Relaxed crystal structures

TbPtIn (P-62m), relaxed in r2SCAN:
{"group": "P-62m", "cell": {"a": 7.575, "c": 3.938}, "sites": [["Tb", "3f", 0.4079, 0, 0], ["Pt", "1a", 0, 0, 0], ["Pt", "2d", "1/3", "2/3", 0.5], ["In", "3g", 0.7429, 0, 0.5]]}

TbIrSb (F-43m), relaxed in r2SCAN:
{"group": "F-43m", "cell": {"a": 6.547}, "sites": [["Tb", "4a", 0, 0, 0], ["Ir", "4c", 0.25, 0.25, 0.25], ["Sb", "4b", 0.5, 0.5, 0.5]]}

TbMgRh (P-62m), relaxed in r2SCAN:
{"group": "P-62m", "cell": {"a": 7.278, "c": 4.026}, "sites": [["Tb", "3f", 0.4118, 0, 0], ["Rh", "1a", 0, 0, 0], ["Rh", "2d", "1/3", "2/3", 0.5], ["Mg", "3g", 0.7575, 0, 0.5]]}

TbMgPt (P-62m), relaxed in r2SCAN:
{"group": "P-62m", "cell": {"a": 7.355, "c": 4.074}, "sites": [["Tb", "3f", 0.4103, 0, 0], ["Pt", "1a", 0, 0, 0], ["Pt", "2d", "1/3", "2/3", 0.5], ["Mg", "3g", 0.7563, 0, 0.5]]}

TbRhTl (P-62m), relaxed in r2SCAN:
{"group": "P-62m", "cell": {"a": 7.624, "c": 3.855}, "sites": [["Tb", "3f", 0.403, 0, 0], ["Rh", "1a", 0, 0, 0], ["Rh", "2d", "1/3", "2/3", 0.5], ["Tl", "3g", 0.7367, 0, 0.5]]}

TbPtP (P-6m2), relaxed in PBEsol:
{"group": "P-6m2", "cell": {"a": 4.09, "c": 3.855}, "sites": [["Tb", "1a", 0, 0, 0], ["Pt", "1d", "1/3", "2/3", 0.5], ["P", "1f", "2/3", "1/3", 0.5]]}

TbRhP (P-6m2), relaxed in r2SCAN:
{"group": "P-6m2", "cell": {"a": 4.037, "c": 3.954}, "sites": [["Tb", "1a", 0, 0, 0], ["Rh", "1d", "1/3", "2/3", 0.5], ["P", "1f", "2/3", "1/3", 0.5]]}
